Relaxed structures: P-62m SrAs(10-10) on Ia-3 Mg3P2(110)

2 cells of SrAs(10-10) on 1 of Mg3P2(110), with [1-213] along [1-1-1]; the film is strained by +2.4% and −4.1% in the plane and +0.4% along its normal. The learned potential PET-MAD placed the film on the substrate, for up to three pairs of terminations. DFT then relaxed up to 6 Å on each side of the interface, with the rest of the substrate held and the rest of the film rigid, and the same atoms of each slab alone.

The interface (48 As, 60 Mg, 40 P and 48 Sr atoms), relaxed in r2SCAN+rVV10:
196
Lattice="10.365 0 0 -3.455 9.7722 0 0 0 61.44" pbc="T T F"
P 1.97 6.042 6.608
P -1.824 8.316 6.796
Mg 5.913 1.076 6.897
P 4.918 3.377 6.873
P 8.389 1.398 7.029
Mg 4.399 5.837 6.993
Mg 6.279 9.114 6.992
Mg -0.38 6.368 7.139
Mg 2.368 3.721 7.259
Mg 7.32 3.669 7.356
Mg -0.865 9.647 8.633
Mg 2.407 7.288 8.741
P 5.074 7.511 8.748
Mg -0.622 2.533 8.918
Mg 7.602 7.211 8.941
P -1.613 4.895 8.962
P 1.683 9.751 9.008
P 1.855 2.284 9.215
Mg 7.687 0.139 9.252
Mg 4.47 2.453 9.255
Mg 4.535 6.312 10.946
P -1.575 8.423 10.922
Mg 7.545 3.701 10.974
P 8.79 1.45 11.114
Mg -0.594 6.023 11.059
P 1.907 6.345 11.113
Mg 2.387 3.877 11.2
Mg 0.948 0.952 11.268
P 5.031 3.797 11.302
Mg 0.928 8.777 11.259
Mg 7.876 -0.001 12.943
P 8.474 5.002 13.018
Mg -2.626 7.52 12.997
Mg 4.284 2.156 13.164
P 1.727 2.443 13.218
P 5.182 7.329 13.218
Mg -0.829 2.73 13.273
Mg 2.626 7.139 13.439
P 1.891 9.657 13.418
Mg 5.944 4.887 13.494
P 8.801 1.106 15.134
Mg 1.055 1.015 15.25
Mg 2.489 3.903 15.195
Mg -0.966 5.869 15.197
P 5.019 3.434 15.334
P -1.891 8.32 15.334
Mg 0.605 8.662 15.418
Mg 6.305 1.204 15.473
P 1.564 6.223 15.534
Mg 5.855 8.374 15.471
Mg 9.31 2.413 17.229
P 1.564 2.558 17.25
Mg 6.081 4.79 17.174
P 5.182 0 17.45
P -1.728 4.886 17.45
Mg 2.85 7.458 17.395
Mg 4.06 2.314 17.504
P 5.346 7.214 17.65
Mg 0.829 4.982 17.725
Mg -2.4 7.36 17.671
Mg 1.055 1.398 19.429
P 5.346 3.549 19.366
Mg 0.605 8.568 19.427
Mg 6.305 1.11 19.481
P 8.801 1.452 19.566
P 1.891 6.338 19.566
Mg 5.855 8.757 19.65
Mg 7.876 3.904 19.703
Mg 4.421 5.869 19.704
P -1.891 8.666 19.765
P 5.018 0.116 21.449
Mg 1.008 4.875 21.436
Mg 4.26 2.641 21.45
Mg 7.697 6.997 21.577
P 1.728 2.424 21.741
P 5.161 7.355 21.701
P -1.516 4.779 21.844
Mg 2.612 7.607 21.772
Mg -0.97 9.76 21.867
Mg 9.524 2.244 21.959
Mg 6.138 1.012 23.51
P 5.091 3.525 23.712
P 1.939 6.013 23.709
P -1.97 8.327 23.695
Mg 5.837 8.868 23.709
Mg 4.505 5.991 23.812
Mg 7.624 3.798 23.928
Mg -0.543 6.138 23.917
Mg 2.386 3.501 24.026
P 8.586 1.428 24.182
Mg 2.659 0.146 25.08
Mg 7.318 6.873 25.433
P 1.641 9.68 25.575
Mg 4.568 2.303 25.78
P -1.667 4.996 25.825
P 5.031 7.504 25.922
Mg 2.353 7.223 26.03
Mg 7.545 0.226 26.265
P 2.104 2.225 26.315
Mg -0.387 2.967 26.608
Sr 0.477 9.627 28.439
As 8.338 1.777 28.528
Sr 7.374 4.719 28.454
As 1.389 6.636 28.486
Sr 6.45 8.836 28.628
Sr 2.939 3.989 28.7
As 0.05 4.559 28.893
As 3.539 9.449 28.854
As -1.688 9.495 30.846
As 3.22 1.743 30.928
As 5.227 4.61 30.851
As 6.66 6.646 30.902
Sr 6.375 1.692 31.019
Sr 0.077 2.397 30.981
Sr -0.529 6.581 31.003
Sr 3.514 7.282 30.96
Sr 3.118 3.951 33.207
Sr 6.573 8.837 33.207
As 8.397 1.778 33.339
As 0.041 4.568 33.339
As 1.487 6.664 33.339
As 3.496 9.454 33.339
Sr 7.16 4.758 33.467
Sr 0.25 9.644 33.467
Sr 0.25 2.314 35.608
Sr 3.705 7.2 35.608
As 3.497 2.125 35.733
As 4.944 4.22 35.736
As 6.952 7.011 35.733
As -1.966 9.107 35.736
Sr 6.575 1.508 35.867
Sr -0.335 6.394 35.867
As 8.689 2.155 38.128
Sr 2.934 4.079 38.131
As -0.248 4.195 38.132
Sr 6.984 4.881 38.132
As 1.779 7.041 38.128
Sr 6.389 8.966 38.131
As 3.207 9.081 38.132
Sr 0.074 9.767 38.132
Sr 6.573 1.508 40.394
Sr -0.337 6.394 40.394
As 3.496 2.125 40.527
As 4.942 4.221 40.527
As 6.951 7.011 40.527
As -1.968 9.107 40.527
Sr 0.25 2.315 40.654
Sr 3.705 7.201 40.654
Sr 7.16 4.757 42.795
Sr 0.25 9.643 42.795
As 8.399 1.777 42.923
As 0.042 4.568 42.92
As 1.489 6.663 42.923
As 3.497 9.454 42.92
Sr 3.12 3.951 43.055
Sr 6.575 8.837 43.055
Sr 6.389 1.636 45.318
As 3.207 1.752 45.319
Sr 0.074 2.438 45.319
As 5.234 4.598 45.316
Sr -0.521 6.522 45.318
As 6.662 6.638 45.319
Sr 3.529 7.324 45.319
As -1.676 9.484 45.316
Sr 3.118 3.951 47.581
Sr 6.573 8.837 47.581
As 8.397 1.778 47.714
As 0.041 4.568 47.714
As 1.487 6.664 47.714
As 3.496 9.454 47.714
Sr 7.16 4.758 47.842
Sr 0.25 9.644 47.842
Sr 0.25 2.314 49.983
Sr 3.705 7.2 49.983
As 3.497 2.125 50.107
As 4.944 4.22 50.11
As 6.952 7.011 50.107
As -1.966 9.107 50.11
Sr 6.575 1.508 50.242
Sr -0.335 6.394 50.242
Sr 2.911 4.09 52.429
Sr 6.366 8.976 52.429
Sr 3.511 0.006 52.486
Sr 6.966 4.892 52.486
As 8.667 2.16 52.596
As -0.254 4.201 52.604
As 1.757 7.046 52.596
As 3.201 9.087 52.604
Sr 6.401 1.626 54.703
Sr -0.509 6.513 54.703
As 3.483 2.167 54.78
As 4.913 4.194 54.78
As 6.938 7.054 54.78
As -1.997 9.081 54.78
Sr 0.511 2.124 54.896
Sr 3.967 7.011 54.896

The strained slab of P-62m SrAs(10-10) alone (48 As and 48 Sr atoms), relaxed in r2SCAN+rVV10:
96
Lattice="10.365 0 0 -3.455 9.7722 0 0 0 40.32" pbc="T T F"
Sr 7.412 4.58 6.991
Sr 0.501 9.466 6.991
As 8.353 1.769 7.068
As 0.011 4.623 7.071
As 1.443 6.655 7.068
As 3.466 9.509 7.07
Sr 2.922 4.091 7.201
Sr 6.377 8.977 7.201
As 3.184 1.763 9.295
As 5.204 4.62 9.295
As 6.639 6.649 9.295
As -1.706 9.506 9.295
Sr 6.366 1.652 9.433
Sr 0.026 2.472 9.377
Sr -0.544 6.538 9.433
Sr 3.481 7.358 9.377
Sr 3.104 3.965 11.641
Sr 6.56 8.851 11.641
As 8.383 1.792 11.774
As 0.027 4.582 11.774
As 1.474 6.678 11.774
As 3.482 9.468 11.774
Sr 7.146 4.772 11.902
Sr 0.236 9.658 11.902
Sr 0.236 2.328 14.043
Sr 3.691 7.214 14.043
As 3.483 2.139 14.168
As 4.93 4.234 14.171
As 6.938 7.025 14.168
As -1.98 9.12 14.171
Sr 6.561 1.522 14.302
Sr -0.349 6.408 14.302
Sr 3.515 0.009 16.567
As 8.675 2.169 16.563
Sr 2.92 4.093 16.566
As -0.262 4.209 16.567
Sr 6.971 4.895 16.567
As 1.765 7.055 16.563
Sr 6.375 8.98 16.566
As 3.193 9.095 16.567
Sr 6.559 1.522 18.829
Sr -0.35 6.408 18.829
As 3.482 2.139 18.962
As 4.928 4.234 18.962
As 6.937 7.025 18.962
As -1.982 9.121 18.962
Sr 0.236 2.329 19.089
Sr 3.691 7.215 19.089
Sr 7.146 4.771 21.23
Sr 0.236 9.657 21.23
As 8.385 1.791 21.358
As 0.028 4.582 21.355
As 1.475 6.677 21.358
As 3.483 9.468 21.355
Sr 3.106 3.965 21.489
Sr 6.561 8.851 21.489
Sr 6.375 1.65 23.753
As 3.193 1.766 23.754
Sr 0.06 2.452 23.754
As 5.22 4.612 23.75
Sr -0.535 6.537 23.753
As 6.648 6.652 23.754
Sr 3.515 7.338 23.754
As -1.69 9.498 23.75
Sr 3.104 3.965 26.016
Sr 6.56 8.851 26.016
As 8.383 1.792 26.149
As 0.027 4.582 26.149
As 1.474 6.678 26.149
As 3.482 9.468 26.149
Sr 7.146 4.772 26.276
Sr 0.236 9.658 26.276
Sr 0.236 2.328 28.418
Sr 3.691 7.214 28.418
As 3.483 2.139 28.542
As 4.93 4.234 28.545
As 6.938 7.025 28.542
As -1.98 9.12 28.545
Sr 6.561 1.522 28.677
Sr -0.349 6.408 28.677
Sr 3.497 0.02 30.92
Sr 2.897 4.104 30.864
Sr 6.952 4.906 30.92
Sr 6.352 8.99 30.864
As 8.653 2.174 31.031
As -0.268 4.215 31.038
As 1.743 7.06 31.031
As 3.187 9.101 31.038
Sr 6.387 1.64 33.138
Sr -0.523 6.527 33.138
As 3.469 2.182 33.215
As 4.899 4.208 33.215
As 6.924 7.068 33.215
As -2.011 9.095 33.215
Sr 0.498 2.138 33.331
Sr 3.953 7.025 33.331

The interface (48 As, 60 Mg, 40 P and 48 Sr atoms), relaxed in r2SCAN+rVV10:
196
Lattice="10.365 0 0 -3.455 9.7722 0 0 0 61.44" pbc="T T F"
P 4.991 0.206 6.59
Mg 4.308 2.537 6.731
Mg 0.942 4.81 6.743
P 5.168 7.393 6.747
P 1.788 2.481 6.818
P -1.514 4.699 6.97
Mg 7.427 6.688 7.004
Mg 2.829 7.98 7.03
Mg 2.648 0.105 7.323
Mg -0.648 2.337 7.277
P 1.909 6.114 8.643
Mg 4.548 5.986 8.746
Mg 5.895 8.783 8.711
Mg 5.914 1.007 8.779
P -1.925 8.296 8.876
P 5.062 3.515 8.952
Mg 7.559 3.778 9.012
P 8.465 1.343 9.147
Mg 2.455 3.569 9.086
Mg -0.598 6.092 9.051
Mg 2.422 7.316 10.829
Mg -0.837 9.653 10.774
P 5.008 7.455 10.859
Mg -0.607 2.58 11.015
P 5.178 0.009 11.054
P -1.721 4.902 11.051
Mg 7.49 7.204 11.102
P 1.894 2.333 11.226
Mg 7.739 0.096 11.313
Mg 4.51 2.474 11.259
Mg 7.515 3.682 13.015
Mg 4.51 6.284 13.017
P -1.564 8.435 12.954
Mg -0.605 5.996 13.069
P 8.801 1.452 13.154
Mg 2.4 3.871 13.238
P 1.891 6.338 13.154
Mg 0.966 0.983 13.292
Mg 0.966 8.79 13.291
P 5.019 3.78 13.353
Mg 7.876 -0.001 14.994
Mg -2.626 7.52 15.048
P 8.474 5.002 15.07
Mg 4.284 2.156 15.215
P 1.727 2.443 15.269
Mg -0.829 2.73 15.324
P 5.182 7.329 15.269
Mg 5.944 4.887 15.545
Mg 2.626 7.139 15.49
P 1.891 9.657 15.469
P 8.801 1.106 17.185
Mg 2.489 3.903 17.246
Mg -0.966 5.869 17.248
Mg 1.055 1.015 17.301
P 5.019 3.434 17.385
P -1.891 8.32 17.385
Mg 6.305 1.204 17.524
Mg 5.855 8.374 17.522
Mg 0.605 8.662 17.469
P 1.564 6.223 17.585
Mg 6.081 4.79 19.225
Mg 9.31 2.413 19.28
P 1.564 2.558 19.301
Mg 2.85 7.458 19.446
P 5.182 0 19.501
P -1.728 4.886 19.501
Mg 4.06 2.314 19.555
P 5.346 7.214 19.701
Mg -2.4 7.36 19.722
Mg 0.829 4.982 19.776
P 5.348 3.553 21.417
Mg 0.561 8.506 21.437
Mg 6.298 1.096 21.517
Mg 1.064 1.361 21.473
P 8.792 1.436 21.584
P 1.938 6.327 21.592
Mg 7.878 3.884 21.696
Mg 4.486 5.905 21.843
P -1.92 8.65 21.836
Mg 5.834 8.733 21.78
P 4.939 0.057 23.449
Mg 1.134 4.811 23.412
Mg 4.196 2.642 23.451
P 1.711 2.387 23.778
P -1.473 4.865 23.767
Mg 7.638 7.133 23.789
Mg 2.657 7.602 23.784
Mg 9.563 2.238 23.893
P 5.161 7.369 23.939
Mg -0.997 9.732 24.082
Mg 6.092 1.093 25.288
Mg 7.346 3.731 25.316
Mg -0.399 6.445 25.395
P 1.932 6.002 25.621
P 4.969 3.351 25.796
P 8.37 1.495 25.94
P -1.795 8.302 25.959
Mg 2.337 3.487 26.111
Mg 4.452 5.915 26.156
Mg 6.068 8.972 26.212
Sr 1.91 7.484 28.326
As 5.032 7.455 28.441
As 1.766 2.757 28.535
Sr 9.079 2.546 28.589
Sr -2.253 6.997 28.645
Sr 4.775 2.224 28.659
As 3.213 4.788 28.87
As 6.521 9.459 28.863
As 8.321 4.689 30.844
As 1.366 9.58 30.782
Sr 1.732 0.506 30.895
As 6.893 2.652 30.929
As -0.06 7.546 30.866
Sr 1.102 4.616 31.004
Sr 5.235 5.399 30.993
Sr 4.46 9.418 31.002
Sr 4.764 2.01 33.185
Sr -2.146 6.897 33.185
As 1.686 2.628 33.317
As 3.133 4.723 33.317
As 5.141 7.514 33.317
As 6.588 9.609 33.317
Sr 8.805 2.818 33.445
Sr 1.895 7.704 33.445
Sr 1.895 0.373 35.586
Sr 5.351 5.259 35.586
As 5.142 0.185 35.711
As 6.589 2.28 35.714
As -1.768 5.071 35.711
As -0.321 7.166 35.714
Sr 1.31 4.453 35.845
Sr 4.765 9.339 35.845
As -0.031 0.214 38.106
Sr 4.579 2.139 38.108
As 1.397 2.254 38.11
Sr 8.63 2.941 38.11
As 3.424 5.1 38.106
Sr -2.331 7.025 38.108
As 4.852 7.141 38.11
Sr 1.72 7.827 38.11
Sr 1.309 4.454 40.372
Sr 4.764 9.34 40.372
As 5.141 0.185 40.505
As 6.588 2.28 40.505
As -1.769 5.071 40.505
As -0.322 7.166 40.505
Sr 1.895 0.375 40.632
Sr 5.35 5.261 40.632
Sr 8.805 2.816 42.773
Sr 1.895 7.702 42.773
As 1.687 2.628 42.898
As 3.134 4.723 42.901
As 5.142 7.514 42.898
As 6.589 9.609 42.901
Sr 4.765 2.01 43.032
Sr -2.145 6.896 43.032
Sr 1.72 0.498 45.297
As 6.88 2.657 45.293
Sr 1.124 4.582 45.296
As 8.307 4.697 45.297
Sr 5.175 5.384 45.297
As -0.031 7.543 45.293
Sr 4.579 9.468 45.296
As 1.397 9.584 45.297
Sr 4.764 2.01 47.559
Sr -2.146 6.897 47.559
As 1.686 2.628 47.692
As 3.133 4.723 47.692
As 5.141 7.514 47.692
As 6.588 9.609 47.692
Sr 8.805 2.818 47.819
Sr 1.895 7.704 47.819
Sr 1.895 0.373 49.961
Sr 5.351 5.259 49.961
As 5.142 0.185 50.085
As 6.589 2.28 50.088
As -1.768 5.071 50.085
As -0.321 7.166 50.088
Sr 1.31 4.453 50.22
Sr 4.765 9.339 50.22
Sr 4.557 2.149 52.407
Sr -2.353 7.035 52.407
Sr 8.611 2.951 52.464
Sr 1.701 7.838 52.464
As -0.052 0.219 52.574
As 1.392 2.26 52.582
As 3.403 5.106 52.574
As 4.847 7.147 52.582
Sr 1.137 4.572 54.681
Sr 4.592 9.458 54.681
As 5.128 0.227 54.758
As 6.558 2.254 54.758
As -1.782 5.113 54.758
As -0.352 7.14 54.758
Sr 2.157 0.184 54.874
Sr 5.612 5.07 54.874
